Relaxed structures from a DFT study of the I2 stacking fault on (0001) in a random wurtzite Ga0.917In0.083N alloy

They can include metastable forms and reference structures, such as a clean host or a free molecule. Learned potentials proposed many of the starting structures, and made any amorphous part.

The alloy (Ga66In6N72), relaxed in r2SCAN:
144
Lattice="9.6413 -5.5664 0 0 11.1328 0 1.6069 -0.9277 15.6937" pbc="T T T"
Ga 8.012 -4.598 0.327
Ga 3.237 -1.86 0.309
Ga 6.425 -1.859 0.328
Ga 9.65 -1.872 0.325
Ga 4.801 0.908 0.309
Ga 8.031 0.86 0.334
Ga 1.627 0.952 0.333
Ga 3.22 3.712 0.329
In 9.636 3.737 0.348
Ga 6.395 3.759 0.304
Ga 4.816 6.508 0.338
Ga 1.638 6.445 0.372
N 4.693 0.845 2.249
N 6.429 3.888 2.244
N 8.045 -4.611 2.29
N 6.427 -1.853 2.295
N 9.682 -1.892 2.28
N 8.145 0.831 2.274
N 1.59 0.909 2.298
N 3.229 3.711 2.297
N 1.634 6.47 2.326
N 4.811 6.53 2.299
N 3.17 9.247 2.269
N 9.625 3.704 2.468
Ga 6.432 -3.706 2.929
Ga 9.651 -3.724 2.941
Ga 4.772 -0.977 2.904
Ga 8.082 -0.991 2.921
Ga 3.183 1.855 2.929
In 6.42 1.881 2.913
Ga 1.62 4.621 2.95
Ga 4.803 4.688 2.944
Ga 3.206 7.422 2.949
Ga 9.667 1.817 2.968
Ga 8.034 4.693 2.986
Ga 1.61 10.202 2.978
N 6.445 -3.716 4.886
N 9.668 -3.74 4.906
N 4.692 -1.006 4.851
N 8.168 -1.022 4.864
N 9.62 1.825 4.924
N 3.222 1.878 4.891
N 1.629 4.63 4.915
N 4.81 4.677 4.915
N 8.037 4.668 4.942
N 3.193 7.416 4.914
N 1.597 10.197 4.936
N 6.419 2.007 5.026
Ga 3.183 0.026 5.525
Ga 1.608 2.781 5.547
Ga 1.578 8.331 5.546
Ga 4.822 8.304 5.524
Ga 9.65 -5.57 5.575
Ga 8.067 -2.832 5.552
In 6.433 -0.033 5.575
Ga 9.675 -0.021 5.57
Ga 4.788 2.843 5.598
Ga 8.063 2.822 5.594
Ga 3.205 5.581 5.562
Ga 6.427 5.577 5.56
N 9.653 -5.566 7.54
N 4.954 -2.855 7.469
N 8.056 -2.799 7.517
N 9.62 -0.017 7.541
N 3.213 0.151 7.463
N 1.587 2.806 7.505
N 8.033 2.78 7.547
N 3.204 5.593 7.528
N 6.449 5.564 7.515
N 1.482 8.281 7.49
N 4.812 2.823 7.574
N 6.431 -0.02 7.692
Ga 8.045 -4.642 8.175
Ga 6.471 -1.894 8.215
Ga 9.632 -1.862 8.172
In 3.224 -1.85 8.167
Ga 8.038 0.937 8.213
Ga 1.599 0.972 8.172
Ga 4.821 0.952 8.188
Ga 3.174 3.738 8.152
Ga 6.452 3.73 8.161
Ga 9.615 3.714 8.19
Ga 1.574 6.476 8.193
Ga 4.849 6.468 8.165
N 8.055 -4.621 10.133
N 9.611 -1.861 10.132
N 4.809 0.79 10.119
N 1.616 0.941 10.14
N 9.66 3.731 10.149
N 3.075 3.781 10.082
N 6.558 3.79 10.101
N 4.837 6.49 10.127
N 6.435 -1.895 10.171
N 8.021 0.941 10.165
N 1.581 6.514 10.178
N 3.222 9.261 10.289
Ga 9.648 -5.546 10.78
Ga 8.037 -2.794 10.802
Ga 3.198 -0.006 10.825
Ga 6.429 -0.039 10.792
Ga 9.602 -0.018 10.775
Ga 1.566 2.798 10.791
In 4.817 2.798 10.79
Ga 8.067 2.794 10.798
Ga 3.218 5.584 10.753
Ga 6.464 5.596 10.788
Ga 4.838 8.326 10.827
Ga 1.593 8.375 10.815
N 9.637 -5.519 12.739
N 9.495 -0.086 12.714
N 3.359 5.479 12.692
N 8.018 -2.806 12.758
N 3.218 0.047 12.772
N 6.399 -0.013 12.767
N 1.608 2.795 12.759
N 8.029 2.78 12.762
N 6.46 5.561 12.754
N 4.831 8.329 12.777
N 1.597 8.499 12.76
N 4.842 2.77 12.907
Ga 8.035 -4.635 13.412
Ga 6.432 -1.867 13.407
Ga 9.612 -1.896 13.404
Ga 3.25 -1.805 13.379
Ga 1.605 0.94 13.409
Ga 4.823 0.919 13.446
Ga 7.992 0.921 13.415
Ga 3.227 3.688 13.439
Ga 6.44 3.725 13.434
Ga 9.605 3.775 13.379
In 1.611 6.465 13.366
Ga 4.862 6.474 13.409
N 3.341 -1.778 15.32
N 9.52 3.806 15.312
N 8.015 -4.622 15.376
N 6.449 -1.864 15.365
N 9.638 -1.9 15.364
N 1.608 0.919 15.372
N 4.831 0.94 15.395
N 8.038 0.933 15.404
N 3.216 3.688 15.394
N 6.402 3.738 15.384
N 4.813 6.485 15.373
N 1.62 6.346 15.469

The alloy (Ga66In6N72), relaxed in r2SCAN:
144
Lattice="9.6413 -5.5664 0 0 11.1328 0 -1.6069 -0.9277 15.6949" pbc="T T T"
Ga 8.009 -4.6 0.329
Ga 3.247 -1.854 0.319
Ga 6.434 -1.863 0.321
Ga 4.8 0.908 0.311
Ga 8.032 0.86 0.335
Ga 1.624 0.956 0.332
Ga 0.001 3.704 0.334
Ga 3.217 3.72 0.322
Ga 6.391 3.749 0.307
Ga 4.821 6.508 0.334
In -0.01 9.3 0.327
Ga 1.638 6.45 0.372
N 6.422 3.861 2.25
N 8.044 -4.62 2.295
N 3.195 -1.87 2.289
N 6.449 -1.866 2.279
N 4.683 0.844 2.251
N 8.151 0.834 2.273
N 1.583 0.916 2.297
N 0.025 3.695 2.296
N 3.22 3.73 2.283
N 1.638 6.486 2.327
N 4.823 6.526 2.292
N -0.029 9.266 2.441
Ga 6.435 -3.712 2.939
Ga 4.825 -0.977 2.91
Ga 1.594 -0.937 2.948
Ga 0.003 1.858 2.935
Ga 3.174 1.878 2.91
In 6.416 1.852 2.931
Ga 4.805 4.685 2.937
Ga 3.224 7.426 2.94
Ga 8.063 -0.972 2.952
Ga 1.614 4.636 2.952
Ga 8.023 4.679 2.978
Ga 0.028 7.393 2.971
N 6.45 -3.736 4.903
N 1.493 -0.995 4.888
N 4.956 -1.012 4.856
N 8.058 -0.939 4.918
N 0.006 1.871 4.895
N 3.206 2.006 4.859
N 8.001 4.63 4.938
N 1.6 4.667 4.918
N 4.825 4.662 4.906
N -0.02 7.402 4.936
N 3.233 7.422 4.894
N 6.403 1.838 5.05
Ga 8.036 -2.791 5.549
Ga -0.038 0.02 5.528
Ga 3.217 5.576 5.548
Ga 1.611 8.308 5.535
Ga 4.853 -2.822 5.552
In 3.232 0.003 5.556
Ga 6.465 -0.03 5.595
Ga 1.59 2.825 5.562
Ga 4.815 2.826 5.581
Ga 8.018 2.771 5.581
Ga -0.003 5.569 5.572
Ga 6.422 5.566 5.573
N 4.846 -2.797 7.517
N 8.016 -2.767 7.506
N -0.006 0.148 7.466
N 7.921 2.718 7.52
N 1.61 2.811 7.544
N 4.798 2.779 7.536
N -0.005 5.586 7.536
N 3.237 5.562 7.507
N 6.431 5.565 7.538
N 1.744 8.278 7.477
N 6.412 -0.025 7.56
N 3.222 -0.011 7.676
Ga -0.032 3.727 8.142
Ga 8.022 -4.601 8.172
Ga 3.261 -1.887 8.208
Ga 6.422 -1.869 8.181
Ga 1.607 0.949 8.182
Ga 4.827 0.938 8.213
Ga 8.007 0.906 8.203
Ga 3.231 3.732 8.161
Ga 6.393 3.709 8.184
Ga 1.639 6.467 8.165
Ga 4.828 6.493 8.174
In 0.02 9.287 8.184
N 8.041 -4.629 10.14
N 6.398 -1.865 10.138
N 1.593 0.788 10.114
N 6.44 3.728 10.146
N -0.135 3.775 10.075
N 3.338 3.79 10.1
N 1.624 6.49 10.128
N 4.838 6.512 10.133
N 3.221 -1.892 10.167
N 4.805 0.942 10.164
N 8.01 0.945 10.187
N 0.009 9.261 10.303
Ga 4.821 -2.795 10.802
Ga 7.996 -2.772 10.79
Ga -0.017 -0.005 10.829
Ga 3.214 -0.038 10.792
Ga 6.387 -0.02 10.774
In 1.603 2.794 10.795
Ga 4.85 2.794 10.797
Ga 8.017 2.808 10.817
Ga 0.007 5.579 10.752
Ga 3.248 5.596 10.79
Ga 6.432 5.585 10.779
Ga 1.626 8.325 10.829
N 6.279 -0.087 12.712
N 0.149 5.477 12.692
N 6.424 5.613 12.738
N 4.803 -2.806 12.758
N 8.036 -2.771 12.758
N 0.003 0.049 12.777
N 3.183 -0.013 12.767
N 4.813 2.778 12.76
N 8.024 2.934 12.764
N 3.245 5.56 12.755
N 1.619 8.329 12.78
N 1.627 2.769 12.91
Ga 8.031 -4.625 13.413
Ga 3.219 -1.867 13.409
Ga 6.399 -1.896 13.402
Ga 1.609 0.919 13.449
Ga 4.777 0.92 13.414
In 8.038 0.896 13.359
Ga 0.011 3.688 13.441
Ga 3.227 3.725 13.435
Ga 6.387 3.775 13.379
Ga 1.648 6.475 13.413
Ga 4.822 6.497 13.41
Ga 0.039 9.328 13.381
N 0.132 -1.777 15.326
N 6.298 3.806 15.312
N 8.032 -4.641 15.378
N 3.241 -1.863 15.367
N 6.425 -1.897 15.359
N 1.617 0.943 15.398
N 4.824 0.929 15.403
N -0.003 3.692 15.396
N 3.19 3.738 15.383
N 1.602 6.49 15.379
N 4.803 6.509 15.371
N 8.048 0.775 15.461

The alloy (Ga66In6N72), relaxed in r2SCAN:
144
Lattice="9.6413 -5.5664 0 0 11.1328 0 0 1.8555 15.6941" pbc="T T T"
Ga 6.428 -1.857 0.327
Ga 4.801 0.909 0.308
Ga 8.043 0.858 0.33
Ga 1.615 0.95 0.321
Ga 0 3.699 0.336
Ga 3.216 3.711 0.329
Ga 6.391 3.75 0.306
In 9.637 3.737 0.347
Ga 4.817 6.518 0.328
Ga 8.004 6.535 0.329
Ga 3.245 9.281 0.321
Ga 1.642 6.453 0.371
N 4.69 0.852 2.248
N 6.417 3.861 2.25
N 6.434 -1.849 2.291
N 8.177 0.826 2.265
N 1.559 0.903 2.275
N 0.024 3.681 2.299
N 3.22 3.705 2.298
N 1.647 6.484 2.325
N 4.813 6.549 2.282
N 8.027 6.515 2.294
N 3.191 9.269 2.292
N 9.626 3.707 2.468
Ga 9.631 -3.724 2.939
Ga 4.806 -0.959 2.927
Ga 3.15 1.834 2.902
In 6.444 1.845 2.91
Ga 1.617 4.632 2.939
Ga 4.797 4.709 2.91
Ga 6.426 7.436 2.94
Ga 8.065 -0.977 2.95
Ga 8.019 4.679 2.976
Ga 0.044 7.393 2.98
Ga 3.217 7.438 2.955
Ga 1.609 10.208 2.978
N 9.616 -3.731 4.908
N 8.059 -0.962 4.913
N 4.845 -0.931 4.886
N 3.082 1.782 4.85
N 8.001 4.629 4.927
N 1.611 4.654 4.897
N 4.806 4.794 4.858
N 0.027 7.41 4.943
N 6.436 7.442 4.906
N 3.211 7.461 4.922
N 1.601 10.203 4.936
N 6.559 1.776 5.021
Ga 3.227 -0.037 5.531
Ga 1.561 2.8 5.517
Ga 9.614 5.547 5.546
Ga 8.038 -2.797 5.566
Ga 6.463 -0.057 5.587
In 4.798 2.796 5.575
Ga 8.085 2.782 5.608
Ga 0 5.559 5.558
Ga 3.192 5.616 5.56
Ga 6.428 5.601 5.557
Ga 1.609 8.364 5.574
Ga 4.832 8.358 5.55
N 8.043 -2.795 7.533
N 3.355 -0.07 7.474
N 6.454 -0.029 7.545
N 9.623 0.015 7.513
N 1.598 2.926 7.458
N 9.519 5.492 7.49
N 3.214 5.593 7.543
N 6.41 5.553 7.517
N 4.85 8.341 7.508
N 1.608 8.374 7.537
N 8.029 2.774 7.571
N 4.818 2.773 7.692
Ga 1.576 6.513 8.143
Ga 6.441 -1.869 8.184
Ga 9.629 -1.821 8.171
In 1.619 0.929 8.168
Ga 4.869 0.895 8.214
Ga 8.03 0.92 8.181
Ga 3.204 3.732 8.188
Ga 6.431 3.719 8.213
Ga 9.622 3.693 8.209
Ga 4.842 6.508 8.153
Ga 8 6.485 8.175
Ga 3.254 9.25 8.164
N 6.448 -1.842 10.14
N 8.007 0.922 10.139
N 3.197 3.574 10.12
N 0.006 3.72 10.139
N 8.049 6.509 10.139
N 1.474 6.56 10.076
N 4.949 6.571 10.094
N 3.235 9.274 10.127
N 4.829 0.892 10.171
N 6.413 3.726 10.165
N 9.622 3.732 10.189
N 1.615 0.911 10.29
Ga 8.041 -2.769 10.78
Ga 3.233 -0.023 10.825
Ga 6.43 -0.011 10.801
Ga 9.604 0.013 10.788
Ga 4.82 2.747 10.792
Ga 1.589 2.776 10.827
Ga 7.996 2.766 10.774
In 3.212 5.581 10.795
Ga 6.459 5.577 10.798
Ga 9.626 5.593 10.815
Ga 1.617 8.364 10.753
Ga 4.858 8.376 10.79
N 8.03 -2.739 12.739
N 7.889 2.698 12.714
N 1.756 8.259 12.693
N 3.225 -0.02 12.775
N 6.411 -0.022 12.757
N 1.609 2.83 12.775
N 4.791 2.771 12.767
N 0.002 5.579 12.758
N 6.421 5.563 12.763
N 9.63 5.719 12.76
N 4.852 8.343 12.756
N 3.234 5.553 12.911
Ga 6.429 -1.85 13.408
Ga 9.636 -1.842 13.409
Ga 4.825 0.917 13.407
Ga 8.006 0.887 13.402
Ga 1.645 0.976 13.379
Ga 3.215 3.701 13.447
Ga 6.386 3.703 13.415
Ga 1.619 6.47 13.444
Ga 4.833 6.508 13.438
Ga 7.996 6.558 13.383
In 0.006 9.25 13.359
Ga 3.255 9.26 13.41
N 1.736 1.002 15.32
N 7.909 6.587 15.317
N 9.634 -1.859 15.372
N 6.409 -1.834 15.37
N 4.845 0.921 15.365
N 8.032 0.885 15.36
N 3.22 3.722 15.396
N 6.434 3.712 15.404
N 1.604 6.473 15.401
N 4.794 6.523 15.389
N 3.207 9.278 15.374
N 0.019 9.132 15.461

The alloy (Ga66In6N72), relaxed in r2SCAN:
144
Lattice="9.6413 -5.5664 0 0 11.1328 0 -1.6069 0.9277 15.6941" pbc="T T T"
Ga 8.007 -4.597 0.325
Ga 3.239 -1.859 0.309
Ga 6.428 -1.858 0.321
Ga 4.802 0.908 0.319
Ga 8.036 0.859 0.327
Ga 1.617 0.951 0.325
Ga -0.001 3.7 0.332
Ga 3.218 3.718 0.321
Ga 6.394 3.757 0.301
Ga 4.816 6.508 0.334
In -0.005 9.304 0.349
Ga 1.64 6.447 0.365
N 6.43 3.878 2.241
N 8.034 -4.613 2.289
N 6.433 -1.855 2.281
N 4.692 0.845 2.268
N 8.16 0.83 2.261
N 1.568 0.908 2.284
N 0.018 3.688 2.296
N 3.222 3.722 2.282
N 1.642 6.472 2.315
N 4.81 6.525 2.294
N 3.18 9.25 2.274
N -0.015 9.271 2.473
Ga 6.421 -3.703 2.927
Ga 4.791 -0.99 2.913
Ga 8.055 -0.971 2.949
Ga -0.008 1.851 2.94
Ga 3.157 1.865 2.894
In 6.442 1.873 2.913
Ga 1.612 4.625 2.945
Ga 4.808 4.68 2.937
Ga 1.616 -0.929 2.974
Ga 8.028 4.693 2.987
Ga 0.04 7.378 2.963
Ga 3.21 7.419 2.951
N 3.1 1.94 4.828
N 4.812 -1.076 4.858
N 1.617 -0.93 4.93
N 8.03 -0.936 4.915
N -0.023 1.857 4.906
N 1.592 4.642 4.907
N 4.827 4.644 4.907
N 8.042 4.67 4.946
N 0.025 7.387 4.914
N 3.203 7.399 4.913
N 6.42 7.415 4.879
N 6.557 1.94 5.021
Ga 8.01 -4.611 5.542
Ga 6.435 -1.885 5.547
Ga 1.592 0.94 5.514
Ga 3.202 3.743 5.539
Ga 4.823 6.503 5.538
Ga -0.002 9.243 5.521
In 4.797 0.919 5.585
Ga 8.078 0.916 5.588
Ga 0 3.704 5.55
Ga 6.447 3.766 5.609
Ga 1.613 6.476 5.559
Ga 3.198 9.238 5.564
N 1.742 0.978 7.448
N 7.914 -4.551 7.484
N 6.415 -1.832 7.515
N 8.022 0.905 7.539
N 0.009 3.702 7.517
N 3.236 3.731 7.511
N 1.618 6.461 7.525
N 4.817 6.522 7.495
N -0.007 9.118 7.475
N 3.211 9.276 7.529
N 6.425 3.737 7.571
N 4.833 0.938 7.705
Ga 1.639 2.785 8.13
Ga -0.011 5.561 8.145
Ga 3.245 5.583 8.141
Ga 4.824 -2.771 8.163
Ga 8.019 -2.742 8.171
Ga 3.231 -0.013 8.215
Ga 6.438 -0.009 8.212
Ga 4.816 2.812 8.216
Ga 8.012 2.75 8.188
Ga 6.393 5.599 8.181
Ga 1.622 8.307 8.161
In 0.004 11.126 8.159
N 4.843 -2.762 10.125
N 8.047 -2.77 10.139
N 1.612 2.635 10.074
N -0.116 5.622 10.079
N 3.348 5.643 10.084
N 6.443 5.595 10.143
N 1.622 8.343 10.125
N 3.207 -0.033 10.172
N 6.413 -0.011 10.163
N 4.797 2.804 10.168
N 8.011 2.798 10.177
N 0.006 11.113 10.284
Ga 6.436 -3.685 10.783
Ga 4.819 -0.934 10.799
Ga 8.01 -0.917 10.8
Ga -0.005 1.848 10.808
Ga 3.216 1.817 10.802
Ga 6.384 1.84 10.777
In 1.62 4.636 10.784
Ga 4.855 4.656 10.799
Ga 8.017 4.664 10.809
Ga 0.007 7.429 10.753
Ga 3.252 7.451 10.78
Ga 1.619 10.177 10.828
N 6.424 -3.661 12.74
N 6.279 1.774 12.715
N 0.146 7.331 12.691
N 3.246 7.416 12.747
N 4.799 -0.948 12.756
N 8.039 -0.916 12.764
N 3.183 1.844 12.771
N 0.008 1.905 12.762
N 4.816 4.638 12.762
N 8.023 4.791 12.754
N 1.615 10.184 12.778
N 1.63 4.621 12.903
Ga 4.819 -2.778 13.408
Ga 8.034 -2.77 13.407
Ga 3.215 -0.011 13.409
Ga 6.398 -0.04 13.397
Ga 0.036 0.052 13.373
Ga 4.777 2.779 13.417
In 8.04 2.757 13.36
Ga 0.015 5.541 13.438
Ga 3.227 5.581 13.43
Ga 6.391 5.633 13.378
Ga 1.648 8.329 13.406
Ga 1.608 2.773 13.451
N 0.126 0.077 15.317
N 6.306 5.661 15.312
N 4.799 -2.766 15.371
N 8.031 -2.787 15.371
N 3.235 -0.006 15.367
N 6.423 -0.043 15.356
N 1.616 2.795 15.4
N 4.823 2.787 15.406
N -0.003 5.543 15.393
N 3.19 5.594 15.379
N 1.602 8.343 15.37
N 8.05 2.638 15.463

The alloy (Ga66In6N72), relaxed in r2SCAN:
144
Lattice="9.6413 -5.5664 0 0 11.1328 0 0 -1.8555 15.6934" pbc="T T T"
Ga 8.007 -4.595 0.322
Ga 3.24 -1.859 0.313
Ga 6.432 -1.861 0.321
Ga 9.639 -1.868 0.332
Ga 4.801 0.91 0.32
Ga 8.039 0.86 0.329
Ga 1.617 0.951 0.322
Ga 3.218 3.713 0.321
In 9.637 3.736 0.349
Ga 6.393 3.754 0.299
Ga 4.818 6.508 0.334
Ga 1.639 6.447 0.368
N 6.426 3.875 2.238
N 8.033 -4.608 2.283
N 3.182 -1.884 2.278
N 6.44 -1.86 2.279
N 8.166 0.834 2.265
N 1.565 0.908 2.282
N 4.691 0.85 2.269
N 0.015 3.685 2.294
N 3.221 3.713 2.283
N 1.639 6.472 2.321
N 4.815 6.524 2.296
N 9.627 3.708 2.473
Ga 6.425 -3.706 2.941
Ga 9.632 -3.717 2.943
Ga 4.802 -0.988 2.897
Ga 8.057 -0.967 2.949
Ga 3.149 1.857 2.908
In 6.446 1.871 2.916
Ga 1.61 4.618 2.937
Ga 4.803 4.678 2.936
Ga 3.213 7.415 2.95
Ga 1.617 -0.925 2.974
Ga 8.023 4.699 2.969
Ga 0.041 7.387 2.978
N 4.838 -1.071 4.831
N 6.428 -3.726 4.906
N 9.614 -3.709 4.908
N 1.622 -0.926 4.931
N 8.033 -0.923 4.914
N 3.081 1.92 4.852
N 1.589 4.626 4.89
N 4.814 4.638 4.905
N 8.025 4.683 4.913
N 0.03 7.413 4.942
N 3.206 7.39 4.913
N 6.564 1.938 5.026
Ga 3.227 -1.89 5.519
Ga 6.445 -1.883 5.548
Ga 9.633 -1.859 5.544
Ga 3.193 3.729 5.541
Ga 9.619 3.726 5.517
Ga 1.613 6.452 5.543
Ga 8.026 -4.623 5.566
Ga 1.565 0.929 5.554
In 4.802 0.914 5.577
Ga 8.09 0.922 5.607
Ga 6.445 3.772 5.587
Ga 4.821 6.493 5.553
N 8.02 -4.611 7.526
N 9.622 -1.867 7.503
N 3.346 -1.8 7.452
N 6.447 -1.838 7.519
N 1.606 0.919 7.522
N 3.224 3.683 7.512
N 6.418 3.752 7.535
N 9.517 3.787 7.468
N 1.611 6.333 7.49
N 4.823 6.499 7.519
N 8.048 0.925 7.57
N 4.828 0.948 7.7
Ga 1.587 2.785 8.127
Ga 9.616 -5.535 8.167
Ga 4.861 -2.779 8.165
Ga 8.031 -2.776 8.166
Ga 3.217 -0.01 8.182
Ga 6.439 -0.001 8.215
Ga 9.632 -0.04 8.197
Ga 4.845 2.821 8.188
Ga 7.999 2.8 8.171
Ga 3.242 5.528 8.162
Ga 6.43 5.591 8.181
In 1.607 8.344 8.16
N 4.828 -2.804 10.135
N 8.011 -2.781 10.127
N 3.199 -0.156 10.114
N 0.005 0.009 10.136
N 1.485 2.845 10.064
N 8.048 2.803 10.137
N 4.948 2.875 10.124
N 3.236 5.565 10.126
N 6.448 5.596 10.137
N 6.415 0.001 10.168
N 9.625 0.011 10.182
N 1.611 8.329 10.285
Ga 6.428 -3.707 10.79
Ga 9.607 -3.697 10.779
Ga 4.822 -0.967 10.802
Ga 1.585 -0.941 10.824
Ga 8 -0.946 10.781
In 3.216 1.855 10.788
Ga 6.46 1.863 10.796
Ga 9.624 1.877 10.809
Ga 1.622 4.648 10.753
Ga 4.86 4.679 10.8
Ga 8.038 4.659 10.781
Ga 3.236 7.404 10.813
N 6.409 -3.727 12.749
N 7.891 -1.012 12.717
N 0.002 1.868 12.75
N 1.758 4.547 12.691
N 8.029 4.685 12.738
N 1.61 -0.881 12.772
N 4.792 -0.942 12.771
N 6.424 1.849 12.761
N 9.631 2.005 12.754
N 4.853 4.636 12.76
N 3.228 7.404 12.768
N 3.235 1.837 12.906
Ga 9.638 -5.552 13.404
Ga 4.825 -2.794 13.41
Ga 8.007 -2.823 13.397
Ga 3.215 -0.012 13.448
Ga 6.386 -0.008 13.417
Ga 1.62 2.756 13.438
Ga 4.834 2.796 13.429
Ga 7.998 2.846 13.378
In 0.009 5.538 13.36
Ga 3.256 5.549 13.408
Ga 6.428 5.575 13.406
Ga 1.645 8.398 13.374
N 1.735 -2.709 15.317
N 7.913 2.877 15.312
N 9.637 -5.569 15.367
N 4.844 -2.79 15.37
N 8.031 -2.825 15.355
N 3.223 0.009 15.398
N 6.431 0.001 15.406
N 1.603 2.759 15.394
N 4.795 2.81 15.379
N 3.208 5.56 15.373
N 6.406 5.584 15.367
N 0.017 5.421 15.462

The alloy (Ga66In6N72), relaxed in r2SCAN:
144
Lattice="9.6413 -5.5664 0 0 11.1328 0 1.6069 0.9277 15.6932" pbc="T T T"
Ga 6.431 -1.861 0.324
Ga 9.64 -1.864 0.331
Ga 4.8 0.907 0.325
Ga 8.041 0.859 0.328
Ga 1.617 0.951 0.324
Ga 3.217 3.716 0.323
In 9.637 3.738 0.347
Ga 6.395 3.758 0.301
Ga 4.819 6.507 0.334
Ga 8.006 6.535 0.324
Ga 3.238 9.273 0.311
Ga 1.638 6.447 0.367
N 6.432 3.883 2.239
N 6.436 -1.86 2.285
N 9.657 -1.874 2.292
N 4.69 0.845 2.28
N 8.17 0.831 2.261
N 1.563 0.908 2.283
N 3.219 3.717 2.287
N 1.636 6.472 2.317
N 4.816 6.521 2.293
N 8.031 6.52 2.285
N 3.177 9.246 2.277
N 9.629 3.71 2.47
Ga 9.627 -3.709 2.93
Ga 4.792 -0.999 2.909
Ga 3.145 1.861 2.905
In 6.452 1.876 2.897
Ga 1.609 4.626 2.947
Ga 4.806 4.676 2.937
Ga 3.212 7.409 2.942
Ga 6.424 7.424 2.94
Ga 8.056 -0.967 2.952
Ga 9.682 1.825 2.976
Ga 8.032 4.695 2.985
Ga 1.616 10.208 2.98
N 9.6 -3.69 4.884
N 4.811 -1.098 4.853
N 8.025 -0.924 4.918
N 3.075 1.925 4.85
N 9.669 1.853 4.933
N 1.587 4.644 4.909
N 4.822 4.627 4.905
N 8.046 4.675 4.94
N 3.207 7.37 4.895
N 6.425 7.399 4.902
N 1.624 10.212 4.94
N 6.579 1.947 5.001
In 4.817 0.915 5.522
Ga 1.54 0.951 5.531
Ga 3.192 3.733 5.543
Ga 4.822 6.482 5.547
Ga 3.197 9.201 5.54
Ga 6.438 -1.893 5.551
Ga 9.634 -1.852 5.552
Ga 8.09 0.925 5.598
Ga 9.645 3.714 5.554
Ga 6.452 3.766 5.595
Ga 1.606 6.481 5.556
Ga 8.031 6.515 5.556
N 6.43 -1.854 7.52
N 9.633 -1.837 7.516
N 1.481 1.006 7.475
N 3.222 3.703 7.514
N 9.639 3.717 7.531
N 1.589 6.477 7.512
N 4.829 6.469 7.514
N 8.028 6.525 7.508
N 3.208 9.116 7.486
N 8.066 0.93 7.556
N 4.948 0.974 7.621
N 6.441 3.748 7.553
Ga 3.197 5.569 8.13
Ga 8.042 -2.77 8.167
In 3.189 -0.021 8.203
Ga 6.484 -0.011 8.211
Ga 9.648 -0.006 8.179
Ga 1.592 2.818 8.165
Ga 4.848 2.804 8.181
Ga 8.03 2.79 8.176
Ga 6.452 5.597 8.157
Ga 9.6 5.58 8.164
Ga 1.578 8.312 8.181
Ga 4.844 8.313 8.16
N 8.059 -2.76 10.128
N 9.622 -0.006 10.136
N 4.821 2.656 10.118
N 1.619 2.793 10.135
N 8.011 2.791 10.138
N 3.091 5.631 10.065
N 9.655 5.585 10.131
N 6.557 5.652 10.097
N 4.84 8.349 10.124
N 6.446 -0.03 10.171
N 1.58 8.365 10.171
N 3.215 -0.021 10.319
Ga 3.221 7.437 10.747
Ga 9.65 -3.692 10.776
Ga 4.845 -0.948 10.825
Ga 8.043 -0.935 10.803
Ga 6.431 1.819 10.803
Ga 9.597 1.839 10.766
Ga 3.206 1.853 10.823
Ga 8.065 4.645 10.785
Ga 1.578 4.653 10.785
In 4.825 4.657 10.799
Ga 6.468 7.457 10.786
Ga 1.583 10.226 10.819
N 9.639 -3.665 12.735
N 9.493 1.773 12.707
N 3.362 7.333 12.686
N 4.837 -0.947 12.778
N 8.019 -0.948 12.758
N 6.401 1.844 12.774
N 3.221 1.906 12.773
N 8.03 4.632 12.753
N 1.612 4.652 12.753
N 6.462 7.417 12.751
N 1.593 10.354 12.761
N 4.844 4.625 12.914
Ga 8.037 -2.778 13.407
Ga 3.251 0.05 13.372
Ga 6.434 -0.01 13.412
Ga 9.615 -0.038 13.396
Ga 1.605 2.798 13.406
Ga 7.993 2.777 13.418
Ga 3.227 5.543 13.439
Ga 6.444 5.581 13.431
Ga 9.603 5.63 13.376
In 1.612 8.32 13.358
Ga 4.864 8.331 13.406
Ga 4.824 2.774 13.452
N 3.341 0.076 15.316
N 9.519 5.661 15.309
N 8.013 -2.766 15.368
N 6.451 -0.006 15.372
N 9.637 -0.042 15.354
N 1.602 2.782 15.37
N 4.831 2.794 15.403
N 8.038 2.786 15.409
N 3.21 5.544 15.393
N 6.403 5.593 15.38
N 4.815 8.342 15.371
N 1.623 8.205 15.459
